Relaxed structures: P4/mmm MnIr(110) on Fd-3m C(110)

2 cells of MnIr(110) on 3 of C(110), with [001] along [001]; the film is strained by −1.1% and −2.2% in the plane and +1.8% along its normal. The learned potential PET-MAD placed the film on the substrate, for up to three pairs of terminations. DFT then relaxed up to 6 Å on each side of the interface, with the rest of the substrate held and the rest of the film rigid, and the same atoms of each slab alone.

The interface (66 C, 6 H, 12 Ir and 12 Mn atoms), relaxed in r2SCAN+rVV10:
96
Lattice="0 3.5588 0 -7.5494 0 0 0 0 38.4" pbc="T T F"
H -5.034 1.197 6.674
H -2.518 1.197 6.674
H -0.001 1.197 6.674
H -6.292 3.25 6.675
H -3.775 3.25 6.675
H -1.259 3.25 6.675
C -5.033 1.797 7.585
C -2.517 1.797 7.585
C 0 1.797 7.585
C -6.291 2.65 7.586
C -3.775 2.65 7.586
C -1.258 2.65 7.586
C -6.292 0.003 8.814
C -3.775 0.003 8.814
C -1.259 0.003 8.814
C -5.033 0.886 8.814
C -2.517 0.886 8.814
C 0 0.886 8.814
C -5.033 1.778 10.07
C -2.516 1.778 10.07
C 0 1.778 10.07
C -6.292 2.669 10.07
C -3.775 2.669 10.07
C -1.259 2.669 10.07
C -6.291 0 11.324
C -3.775 0 11.324
C -1.258 0 11.324
C -5.033 0.89 11.324
C -2.517 0.89 11.324
C 0 0.89 11.324
C -5.033 1.779 12.583
C -2.517 1.779 12.583
C 0 1.779 12.583
C -6.291 2.669 12.583
C -3.775 2.669 12.583
C -1.258 2.669 12.583
C -6.291 0 13.841
C -3.775 0 13.841
C -1.258 0 13.841
C -5.033 0.89 13.841
C -2.517 0.89 13.841
C 0 0.89 13.841
C -5.033 1.779 15.099
C -2.517 1.779 15.099
C 0 1.779 15.099
C -6.291 2.669 15.099
C -3.775 2.669 15.099
C -1.258 2.669 15.099
C -6.291 0 16.357
C -3.775 0 16.357
C -1.258 0 16.357
C -5.033 0.89 16.357
C -2.517 0.89 16.357
C 0 0.89 16.357
C -7.548 1.782 17.616
C -5.037 1.78 17.617
C -2.519 1.789 17.617
C -6.291 2.662 17.615
C -3.775 2.673 17.62
C -1.264 2.671 17.618
C -3.78 0.024 18.876
C -1.253 0.021 18.873
C -5.034 0.87 18.873
C -2.515 0.899 18.894
C -0.003 0.871 18.872
C -6.294 3.545 18.896
C -4.998 1.758 20.11
C -0.036 1.754 20.111
C -2.518 1.882 20.072
C -6.293 2.559 20.073
C -3.807 2.692 20.109
C -1.226 2.689 20.108
Ir -4.402 0.441 21.864
Ir -0.628 0.441 21.864
Mn -2.515 2.172 21.991
Mn -6.29 2.268 21.992
Ir -2.515 0.42 23.858
Ir -6.29 0.461 23.859
Mn -4.402 2.221 23.868
Mn -0.627 2.22 23.868
Ir -4.402 0.441 25.822
Ir -0.627 0.441 25.822
Mn -6.289 2.223 25.827
Mn -2.515 2.218 25.826
Ir -6.289 0.441 27.777
Ir -2.515 0.441 27.777
Mn -4.402 2.22 27.777
Mn -0.627 2.22 27.777
Ir -4.402 0.441 29.741
Ir -0.627 0.441 29.741
Mn -6.289 2.22 29.741
Mn -2.515 2.22 29.741
Ir -6.289 0.441 31.705
Ir -2.515 0.441 31.705
Mn -4.402 2.22 31.705
Mn -0.627 2.22 31.705

The strained slab of P4/mmm MnIr(110) alone (12 Ir and 12 Mn atoms), relaxed in r2SCAN+rVV10:
24
Lattice="0 3.5588 0 -7.5494 0 0 0 0 23.04" pbc="T T F"
Mn -6.293 2.219 6.565
Mn -2.519 2.219 6.565
Ir -4.406 0.44 6.693
Ir -0.631 0.44 6.693
Ir -6.293 0.44 8.592
Ir -2.519 0.44 8.592
Mn -4.406 2.219 8.604
Mn -0.631 2.219 8.604
Mn -6.293 2.219 10.546
Mn -2.519 2.219 10.546
Ir -4.406 0.44 10.558
Ir -0.631 0.44 10.558
Ir -6.293 0.44 12.502
Ir -2.519 0.44 12.502
Mn -4.406 2.219 12.502
Mn -0.631 2.219 12.502
Ir -4.406 0.44 14.466
Ir -0.631 0.44 14.466
Mn -6.293 2.219 14.466
Mn -2.519 2.219 14.466
Ir -6.293 0.44 16.43
Ir -2.519 0.44 16.43
Mn -4.406 2.219 16.43
Mn -0.631 2.219 16.43
